Relaxed surfaces of Co10GaB3 (Fm-3m)

Miller indices refer to the conventional cell with roughly a = 10.4 Å. A slab's termination, or an adsorbate's site, needn't be the most stable one. Unless it was free, the lattice is the bulk crystal's, which may come from another functional.

A (211) slab (30 B, 100 Co and 10 Ga atoms, net moment 135.9 μB), relaxed in r2SCAN with the first 55 atoms held:
140
Lattice="7.3227 0 0 0 17.9368 0 0 0 24.8819" pbc="T T F"
Co 3.661 9.676 10.417
Co 2.434 0 10.541
Co 4.888 0 10.541
Co 0 0.866 10.529
Co 0 5.113 10.529
Co 2.434 5.979 10.518
Co 4.888 5.979 10.518
Ga 0 7.474 10.529
Co 2.454 11.958 10.529
Co 4.869 11.958 10.529
Ga 0 16.442 10.529
Co 3.661 14.24 10.641
B 3.661 16.256 10.793
Co 3.661 3.975 11.227
Co 1.227 9.954 11.238
Co 6.096 9.954 11.238
Co 1.734 2.282 11.53
Co 5.589 2.282 11.53
B 1.603 4.298 11.455
B 5.72 4.298 11.455
Co 1.928 15.655 11.642
Co 5.395 15.655 11.642
B 2.059 13.639 11.718
B 5.264 13.639 11.718
Co 2.434 7.982 11.935
Co 4.888 7.982 11.935
Co 0 13.961 11.946
B 0 1.681 12.38
Co 0 3.697 12.531
Co 1.227 0 12.632
Co 6.096 0 12.632
Ga 3.661 1.495 12.643
Co 1.208 5.979 12.643
Co 6.115 5.979 12.643
Ga 3.661 10.463 12.643
Co 3.661 12.824 12.643
Co 3.661 17.071 12.643
Co 1.227 11.958 12.654
Co 6.096 11.958 12.654
Co 0 8.261 12.755
B 0 10.277 12.907
Co 0 15.933 13.34
Co 2.434 3.975 13.352
Co 4.888 3.975 13.352
Co 1.928 14.24 13.644
Co 5.395 14.24 13.644
B 2.059 16.256 13.568
B 5.264 16.256 13.568
B 1.603 7.66 13.832
B 5.72 7.66 13.832
Co 1.734 9.676 13.756
Co 5.589 9.676 13.756
Co 1.227 2.004 14.049
Co 6.096 2.004 14.049
Co 3.661 7.982 14.06
Co 1.234 3.88 7.18
Co 6.089 3.88 7.18
Co 2.429 9.496 7.514
Co 4.893 9.496 7.514
B 1.933 7.551 7.563
B 5.389 7.551 7.563
Co 2.462 1.972 7.823
Co 4.861 1.972 7.823
Co 0 7.986 7.808
Ga 3.661 4.58 8.318
Co 3.661 7.017 8.261
Co 0 15.585 8.272
Co 0 2.165 8.384
Co 1.254 5.926 8.411
Co 6.068 5.926 8.411
Co 1.276 11.961 8.402
Co 6.046 11.961 8.402
B 0 13.502 8.356
Ga 3.661 13.645 8.387
Co 3.661 11.264 8.474
Co 1.174 17.853 8.493
Co 6.149 17.853 8.493
B 0 4.302 8.707
Co 0 9.989 9.041
Co 2.436 15.948 9.117
Co 4.887 15.948 9.117
B 2.022 10.297 9.344
B 5.301 10.297 9.344
Co 1.762 3.673 9.521
Co 5.561 3.673 9.521
Co 1.916 8.256 9.451
Co 5.407 8.256 9.451
B 1.621 1.643 9.629
B 5.701 1.643 9.629
Co 1.264 14.031 9.757
Co 6.059 14.031 9.757
Co 3.661 1.997 9.906
B 3.661 7.629 10.226
B 3.661 13.624 14.5
Co 3.661 15.657 14.612
Ga 0 4.545 14.707
Ga 0 13.496 14.713
Co 2.445 0.003 14.751
Co 4.878 0.003 14.751
Co 2.405 5.968 14.791
Co 4.918 5.968 14.791
Co 0 6.885 14.776
Co 0 11.089 14.766
Co 2.453 11.936 14.75
Co 4.87 11.936 14.75
Co 3.661 2.289 14.923
B 3.661 4.338 15.04
Co 3.661 9.898 15.427
Co 1.254 15.887 15.515
Co 6.068 15.887 15.515
B 1.672 10.29 15.747
B 5.65 10.29 15.747
Co 1.881 3.712 15.821
Co 5.442 3.712 15.821
Co 1.703 8.316 15.772
Co 5.62 8.316 15.772
B 2.016 1.657 15.954
B 5.306 1.657 15.954
Co 0 1.964 16.246
Co 2.449 13.994 16.161
Co 4.874 13.994 16.161
B 0 7.721 16.631
Ga 3.661 7.297 16.671
Co 1.134 12.102 16.696
Co 6.188 12.102 16.696
Co 3.661 0.695 16.826
Co 1.258 6.085 16.84
Co 6.065 6.085 16.84
Co 0 9.801 16.814
Ga 3.661 16.251 16.88
Co 1.27 17.927 16.885
Co 6.053 17.927 16.885
Co 3.661 4.907 16.987
Co 0 14.328 16.997
B 0 16.378 16.956
Co 0 4 17.452
B 1.923 4.444 17.701
B 5.4 4.444 17.701
Co 2.435 2.498 17.756
Co 4.887 2.498 17.756

A (331) slab (30 B, 100 Co and 10 Ga atoms, net moment 137.3 μB), relaxed in r2SCAN with the first 56 atoms held:
140
Lattice="7.3227 0 0 3.6613 15.9594 0 0 0 26.8846" pbc="T T F"
Co 7.323 1.117 11.155
Co 3.661 6.443 11.18
Co 4.869 11.76 11.168
Co 9.776 11.76 11.168
Co 3.661 2.431 11.386
B 2.059 1.208 11.54
B 5.264 1.208 11.54
B 7.323 8.926 11.836
Ga 3.661 9.24 11.762
Co 3.661 0.045 11.948
Co 1.227 3.087 11.951
Co 6.096 3.087 11.951
Co 6.096 13.73 11.964
Co 8.55 13.73 11.964
Co 5.589 7.913 12.074
Co 9.056 7.913 12.074
Co 1.734 5.527 12.637
Co 5.589 5.527 12.637
Co 4.888 15.669 12.747
Co 9.757 15.669 12.747
Co 6.096 10.352 12.76
Co 8.55 10.352 12.76
Co 3.661 13.395 12.763
Ga 3.661 4.2 12.949
B 7.323 4.514 12.875
B 5.264 12.232 13.172
B 9.381 12.232 13.172
Co 3.661 11.009 13.325
Co 2.454 1.68 13.543
Co 4.869 1.68 13.543
Co 3.661 6.997 13.531
Co 7.323 12.322 13.556
Co 7.323 8.311 13.762
B 5.72 7.087 13.915
B 8.925 7.087 13.915
Ga 7.323 15.119 14.137
B 3.661 14.805 14.211
Co 1.227 3.65 14.34
Co 6.096 3.65 14.34
Co 7.323 5.924 14.324
Co 2.434 8.967 14.327
Co 4.888 8.967 14.327
Co 5.395 13.793 14.45
Co 9.25 13.793 14.45
Co 5.395 11.406 15.013
Co 9.25 11.406 15.013
Co 1.227 0.273 15.136
Co 6.096 0.273 15.136
Co 3.661 3.315 15.138
Co 2.434 5.589 15.123
Co 4.888 5.589 15.123
Ga 7.323 10.08 15.325
B 3.661 10.394 15.251
B 2.059 2.152 15.547
B 5.264 2.152 15.547
Co 3.661 0.929 15.701
B 3.661 13.226 7.198
Co 5.281 12.086 7.335
Co 9.365 12.086 7.335
Ga 7.323 13.363 7.259
Co 5.333 9.678 7.906
Co 9.312 9.678 7.906
Co 4.932 14.526 8.033
Co 9.713 14.526 8.033
Co 3.661 1.623 8.084
Ga 7.323 8.321 8.248
B 3.661 8.641 8.25
B 1.991 0.44 8.41
B 5.331 0.44 8.41
Co 7.323 11.094 8.634
Co 7.323 15.291 8.58
Co 7.323 0.601 8.841
Co 6.179 5.909 8.871
Co 8.467 5.909 8.871
B 5.282 11.279 9.149
B 9.363 11.279 9.149
Co 3.661 12.53 9.066
Ga 7.323 3.332 9.415
B 3.661 3.124 9.477
Co 2.417 7.797 9.544
Co 4.905 7.797 9.544
Co 3.661 10.143 9.576
Co 6.099 13.152 9.567
Co 8.546 13.152 9.567
Co 1.964 2.034 9.661
Co 5.359 2.034 9.661
Co 2.415 4.469 10.306
Co 4.908 4.469 10.306
Co 6.11 9.794 10.345
Co 8.535 9.794 10.345
Co 5.582 15.606 10.26
Co 9.063 15.606 10.26
Co 7.323 7.507 10.446
B 7.323 14.59 10.475
Ga 3.661 14.301 10.599
B 1.622 6.343 10.824
B 5.7 6.343 10.824
Co 7.323 5.109 10.963
Co 7.323 2.254 15.936
Co 6.126 7.568 15.912
Co 8.519 7.568 15.912
Co 7.323 12.852 15.873
B 5.29 12.968 16.287
B 9.355 12.968 16.287
Co 3.661 14.305 16.258
Ga 7.323 4.993 16.471
B 3.661 4.744 16.593
Co 2.375 9.554 16.736
Co 4.948 9.554 16.736
Co 6.097 14.825 16.663
Co 8.548 14.825 16.663
Co 3.661 11.755 16.816
Co 1.96 3.64 16.873
Co 5.362 3.64 16.873
Co 1.775 1.205 17.382
Co 5.548 1.205 17.382
Co 6.142 11.444 17.426
Co 8.503 11.444 17.426
Co 2.387 6.136 17.527
Co 4.935 6.136 17.527
B 3.661 0.27 17.569
Co 7.323 9.234 17.592
B 5.742 8.008 17.883
B 8.904 8.008 17.883
Co 3.661 8.034 17.955
Co 7.323 6.799 18.095
Co 4.88 13.402 18.236
Co 9.766 13.402 18.236
Co 7.323 2.752 18.327
Co 3.661 4.172 18.584
B 2.058 2.892 18.777
B 5.265 2.892 18.777
Co 1.172 4.764 18.936
Co 6.151 4.764 18.936
Co 3.661 1.686 18.993
Co 6.1 15.343 18.97
Co 8.546 15.343 18.97
Ga 3.661 15.11 19.501
Co 1.237 1.244 19.718
Co 6.086 1.244 19.718

A (100) slab (24 B, 80 Co and 8 Ga atoms, net moment 112 μB), relaxed in r2SCAN:
112
Lattice="7.3227 0 0 0 14.6453 0 0 0 24.3758" pbc="T T F"
Ga 3.661 7.333 7.176
Ga 0 11.008 7.203
B 0 0.085 7.475
B 0 7.292 7.554
Co 2.444 4.936 7.845
Co 4.879 4.936 7.845
Co 2.411 9.684 7.779
Co 4.912 9.684 7.779
Co 2.463 12.087 7.922
Co 4.859 12.087 7.922
Co 2.509 2.559 7.963
Co 4.814 2.559 7.963
Co 1.822 0.068 8.297
Co 5.5 0.068 8.297
Co 0 1.833 8.315
Co 0 13.029 8.308
Co 0 5.438 8.362
Co 1.697 7.262 8.39
Co 5.626 7.262 8.39
Co 0 9.021 8.376
B 1.594 13.052 9.529
B 5.728 13.052 9.529
Co 3.661 13.462 9.538
Co 3.661 1.208 9.6
B 1.618 1.639 9.599
B 5.705 1.639 9.599
Co 1.206 3.681 9.601
Co 6.117 3.681 9.601
Co 3.661 6.089 9.624
Co 3.661 8.516 9.583
B 1.592 8.902 9.608
B 5.73 8.902 9.608
Co 1.2 10.974 9.587
Co 6.123 10.974 9.587
B 1.621 5.706 9.661
B 5.702 5.706 9.661
Co 1.737 0.007 10.771
Co 5.585 0.007 10.771
Co 0 1.754 10.797
Co 1.741 7.313 10.849
Co 5.582 7.313 10.849
Co 0 9.038 10.825
Co 0 12.912 10.773
Co 0 5.582 10.85
Co 2.432 9.744 11.322
Co 4.89 9.744 11.322
Co 2.434 12.211 11.287
Co 4.888 12.211 11.287
Co 2.434 2.44 11.355
Co 4.889 2.44 11.355
Co 2.427 4.893 11.39
Co 4.896 4.893 11.39
B 0 -0.001 11.848
B 0 7.33 11.899
Ga 3.661 0.01 12.158
Ga 0 3.651 12.217
Ga 3.661 7.316 12.217
Ga 0 10.99 12.159
B 3.661 3.663 12.528
B 3.661 10.977 12.476
Co 1.228 1.221 13.021
Co 6.095 1.221 13.021
Co 1.235 13.414 12.986
Co 6.088 13.414 12.986
Co 1.227 6.096 13.089
Co 6.096 6.096 13.089
Co 1.229 8.563 13.054
Co 6.094 8.563 13.054
Co 1.92 10.993 13.527
Co 5.402 10.993 13.527
Co 3.661 12.724 13.526
Co 3.661 1.907 13.579
Co 1.924 3.655 13.605
Co 5.399 3.655 13.605
Co 3.661 5.395 13.603
Co 3.661 9.269 13.551
B 2.04 12.6 14.715
B 5.282 12.6 14.715
B 2.043 2.022 14.777
B 5.279 2.022 14.777
Co 0 2.453 14.775
Co 0 4.845 14.838
B 2.067 5.254 14.846
B 5.256 5.254 14.846
Co 2.462 7.333 14.789
Co 4.861 7.333 14.789
B 2.069 9.404 14.768
B 5.254 9.404 14.768
Co 0 9.791 14.793
Co 0 12.218 14.752
Co 2.456 14.626 14.775
Co 4.867 14.626 14.775
Co 3.661 9.286 16
Co 1.964 11.045 15.986
Co 5.358 11.045 15.986
Co 3.661 12.868 16.014
Co 3.661 1.829 16.061
Co 1.839 3.594 16.079
Co 5.484 3.594 16.079
Co 3.661 5.277 16.067
Co 1.152 1.103 16.413
Co 6.17 1.103 16.413
Co 1.198 6.22 16.453
Co 6.125 6.22 16.453
Co 1.218 13.37 16.531
Co 6.105 13.37 16.531
Co 1.25 8.623 16.597
Co 6.072 8.623 16.597
B 3.661 11.014 16.822
B 3.661 3.576 16.901
Ga 3.661 7.299 17.173
Ga 0 10.974 17.2

A (331) slab (30 B, 100 Co and 10 Ga atoms, net moment 137 μB), relaxed in r2SCAN:
140
Lattice="7.3227 0 0 3.6613 15.9594 0 0 0 25.3365" pbc="T T F"
Co 3.661 1.653 7.171
Co 5.53 9.603 7.154
Co 9.115 9.603 7.154
Co 2.432 3.892 7.264
Co 4.891 3.892 7.264
Ga 7.323 7.967 7.282
Co 4.834 14.644 7.339
Co 9.811 14.644 7.339
B 3.661 8.714 7.383
B 2.093 0.515 7.556
B 5.23 0.515 7.556
Co 7.323 15.148 7.648
Co 7.323 0.764 7.944
Ga 7.323 3.546 8.001
Co 6.143 5.833 7.961
Co 8.502 5.833 7.961
Co 7.323 11.15 8.142
Co 3.661 12.614 8.062
B 5.269 11.356 8.235
B 9.376 11.356 8.235
Co 3.661 10.243 8.54
B 3.661 3.038 8.628
Co 2.402 7.801 8.621
Co 4.921 7.801 8.621
Co 6.094 13.172 8.68
Co 8.551 13.172 8.68
Co 1.834 2.109 8.778
Co 5.489 2.109 8.778
Co 5.61 15.644 9.388
Co 9.036 15.644 9.388
Co 6.039 9.754 9.529
Co 8.606 9.754 9.529
Co 2.435 4.481 9.557
Co 4.887 4.481 9.557
Co 7.323 7.462 9.603
B 7.323 14.579 9.637
Ga 3.661 14.3 9.737
B 1.613 6.339 9.918
B 5.709 6.339 9.918
Co 7.323 5.011 10.039
Co 7.323 1.105 10.303
Co 3.661 6.486 10.296
Co 4.874 11.754 10.261
Co 9.771 11.754 10.261
Co 3.661 2.4 10.491
B 2.057 1.228 10.649
B 5.265 1.228 10.649
Ga 3.661 9.285 10.775
B 7.323 8.911 10.957
Co 3.661 0.035 11.105
Co 1.222 3.087 11.091
Co 6.101 3.087 11.091
Co 6.089 13.737 11.081
Co 8.557 13.737 11.081
Co 5.559 7.922 11.207
Co 9.087 7.922 11.207
Co 1.719 5.534 11.77
Co 5.604 5.534 11.77
Co 6.114 10.345 11.908
Co 8.531 10.345 11.908
Co 3.661 13.379 11.876
Co 4.897 15.668 11.867
Co 9.749 15.668 11.867
Ga 3.661 4.213 12.025
B 7.323 4.525 12.025
B 5.266 12.227 12.275
B 9.38 12.227 12.275
Co 3.661 11.001 12.433
Co 2.457 1.68 12.668
Co 4.865 1.68 12.668
Co 3.661 6.988 12.674
Co 7.323 12.332 12.663
Co 7.323 8.319 12.903
B 5.718 7.092 13.062
B 8.927 7.092 13.062
B 3.661 14.794 13.312
Ga 7.323 15.106 13.312
Co 2.453 8.975 13.429
Co 4.87 8.975 13.429
Co 1.235 3.651 13.469
Co 6.087 3.651 13.469
Co 7.323 5.94 13.46
Co 5.38 13.785 13.567
Co 9.265 13.785 13.567
Co 5.425 11.397 14.13
Co 9.22 11.397 14.13
Co 1.222 0.272 14.246
Co 6.101 0.272 14.246
Co 3.661 3.325 14.232
Co 2.427 5.582 14.256
Co 4.895 5.582 14.256
B 3.661 10.408 14.379
Ga 7.323 10.034 14.562
B 2.057 2.132 14.687
B 5.265 2.132 14.687
Co 3.661 0.96 14.845
Co 7.323 2.255 15.033
Co 7.323 12.833 15.04
Co 6.11 7.566 15.076
Co 8.536 7.566 15.076
Co 3.661 14.308 15.298
B 5.275 12.981 15.419
B 9.371 12.981 15.419
Ga 7.323 5.019 15.599
B 3.661 4.74 15.7
Co 3.661 11.857 15.733
Co 2.378 9.565 15.808
Co 4.945 9.565 15.808
Co 6.097 14.839 15.78
Co 8.549 14.839 15.78
Co 1.948 3.675 15.949
Co 5.374 3.675 15.949
Co 1.834 1.25 16.559
Co 5.489 1.25 16.559
B 3.661 0.321 16.709
Co 2.433 6.148 16.656
Co 4.89 6.148 16.656
Co 6.063 11.518 16.715
Co 8.582 11.518 16.715
Co 7.323 9.076 16.796
B 5.715 7.963 17.101
B 8.931 7.963 17.101
Co 3.661 8.169 17.194
Co 7.323 6.706 17.275
Ga 3.661 15.773 17.335
Co 7.323 2.596 17.393
Co 4.841 13.486 17.375
Co 9.805 13.486 17.375
Co 3.661 4.171 17.688
B 2.093 2.845 17.781
B 5.23 2.845 17.781
Co 1.173 4.675 17.998
Co 6.15 4.675 17.998
B 7.323 10.605 17.953
Ga 3.661 11.352 18.055
Co 6.093 15.427 18.073
Co 8.552 15.427 18.073
Co 3.661 1.707 18.165
Co 5.454 9.717 18.182
Co 9.192 9.717 18.182

A (100) slab (12 B, 40 Co and 4 Ga atoms, net moment 55.3 μB), relaxed in r2SCAN with the first 20 atoms held:
56
Lattice="7.3227 0 0 0 7.3227 0 0 0 24.0532" pbc="T T F"
Co 1.734 0 10.825
Co 5.589 0 10.825
Co 0 1.734 10.825
Co 0 5.589 10.825
Co 2.434 2.434 11.334
Co 4.888 2.434 11.334
Co 2.434 4.888 11.334
Co 4.888 4.888 11.334
B 0 0 11.865
Ga 3.661 0 12.188
Ga 0 3.661 12.188
B 3.661 3.661 12.511
Co 1.227 1.227 13.042
Co 6.096 1.227 13.042
Co 1.227 6.096 13.042
Co 6.096 6.096 13.042
Co 3.661 1.928 13.551
Co 1.928 3.661 13.551
Co 5.395 3.661 13.551
Co 3.661 5.395 13.551
Ga 3.661 0 7.16
Ga 0 3.661 7.16
B 0 0 7.55
Co 2.442 2.442 7.814
Co 4.881 2.442 7.814
Co 2.442 4.881 7.814
Co 4.881 4.881 7.814
Co 1.725 0 8.372
Co 5.598 0 8.372
Co 0 1.725 8.372
Co 0 5.598 8.372
Co 3.661 1.218 9.573
B 1.606 1.606 9.601
B 5.717 1.606 9.601
Co 1.218 3.661 9.573
Co 6.104 3.661 9.573
B 1.606 5.717 9.601
B 5.717 5.717 9.601
Co 3.661 6.104 9.573
Co 2.479 0 14.716
Co 4.843 0 14.716
Co 0 2.479 14.716
Co 0 4.843 14.716
B 2.104 2.104 14.799
B 5.218 2.104 14.799
B 2.104 5.218 14.799
B 5.218 5.218 14.799
Co 3.661 1.797 16.099
Co 1.797 3.661 16.099
Co 5.525 3.661 16.099
Co 3.661 5.525 16.099
Co 1.184 1.184 16.357
Co 6.139 1.184 16.357
Co 1.184 6.139 16.357
Co 6.139 6.139 16.357
B 3.661 3.661 16.618

A (311) slab (24 B, 80 Co and 8 Ga atoms, net moment 108.2 μB), relaxed in r2SCAN:
112
Lattice="7.3227 0 0 -3.6613 12.1433 0 0 0 25.7704" pbc="T T F"
Co 3.661 7.985 6.978
Co 2.427 2.905 7.282
Co 4.895 2.905 7.282
Co -1.229 7.008 7.283
Co 1.229 7.008 7.283
B -1.991 11.373 7.421
B 1.991 11.373 7.421
Co 0 11.457 7.35
Ga 3.661 5.6 7.464
B 0 5.331 7.686
Co -1.825 9.408 7.657
Co 1.825 9.408 7.657
Co 0 3.238 7.853
Co 1.213 1.045 8.189
Co 6.109 1.045 8.189
Co 3.661 10.972 8.235
Co 1.705 4.888 8.561
Co 5.618 4.888 8.561
B 3.661 9.019 8.663
B 1.6 2.917 9.101
B 5.723 2.917 9.101
Ga 0 8.812 9.08
Co 3.661 3.36 9.234
Co 2.428 7.395 9.214
Co 4.895 7.395 9.214
Co -1.247 11.403 9.322
Co 1.247 11.403 9.322
Co 0 6.446 9.382
Co 0 2.271 10.135
Co 2.444 1.481 10.316
Co 4.879 1.481 10.316
Co 3.661 5.519 10.256
Co -2.443 9.586 10.254
Co 2.443 9.586 10.254
B -1.621 5.856 10.392
B 1.621 5.856 10.392
Ga 3.661 12.041 10.431
Co 1.72 3.894 10.849
Co 5.603 3.894 10.849
B 0 12.011 10.86
Co 0 10.014 11.07
Co -1.201 7.704 11.34
Co 1.201 7.704 11.34
Co 0 5.461 11.609
B 0 3.444 11.813
Co -1.758 11.571 11.78
Co 1.758 11.571 11.78
Ga 3.661 3.332 12.085
B -1.617 9.585 12.178
B 1.617 9.585 12.178
Co 1.229 1.838 12.36
Co 6.093 1.838 12.36
Co 2.424 5.871 12.361
Co 4.899 5.871 12.361
Co 3.661 9.938 12.405
Co 3.661 1.003 12.527
Co 0 8.932 13.243
Co 1.238 4.064 13.41
Co 6.085 4.064 13.41
Co -2.432 8.097 13.41
Co 2.432 8.097 13.41
Co 3.661 12.141 13.365
B 2.045 0.35 13.593
B 5.278 0.35 13.593
Ga 0 6.603 13.686
B 3.661 6.491 13.957
Co -1.758 10.508 13.991
Co 1.758 10.508 13.991
Co 3.661 4.475 14.162
Co 2.461 2.232 14.431
Co 4.862 2.232 14.431
Co 0 12.065 14.7
Co 1.941 6.042 14.922
Co 5.381 6.042 14.922
B 0 10.067 14.911
Ga 3.661 10.037 15.339
B 2.04 4.079 15.378
B 5.282 4.079 15.378
Co 1.218 0.35 15.517
Co 6.105 0.35 15.517
Co 0 4.417 15.514
Co -1.217 8.454 15.455
Co 1.217 8.454 15.455
Co 3.661 7.664 15.635
Co 3.661 3.489 16.388
Co -1.247 10.675 16.449
Co 1.247 10.675 16.449
Co 0 6.575 16.537
Co 1.233 2.54 16.556
Co 6.089 2.54 16.556
Ga 3.661 1.123 16.69
B -2.061 7.018 16.669
B 2.061 7.018 16.669
B 0 0.917 17.108
Co 1.957 5.048 17.209
Co 5.366 5.048 17.209
Co 3.661 11.107 17.535
Co -2.448 8.891 17.581
Co 2.448 8.891 17.581
Co 3.661 6.698 17.918
Co 1.836 0.527 18.113
Co 5.487 0.527 18.113
B 3.661 4.604 18.084
Ga 0 4.335 18.306
B -1.991 10.705 18.35
B 1.991 10.705 18.35
Co 0 10.622 18.42
Co 2.432 2.927 18.487
Co 4.891 2.927 18.487
Co -1.234 7.031 18.488
Co 1.234 7.031 18.488
Co 0 1.95 18.792
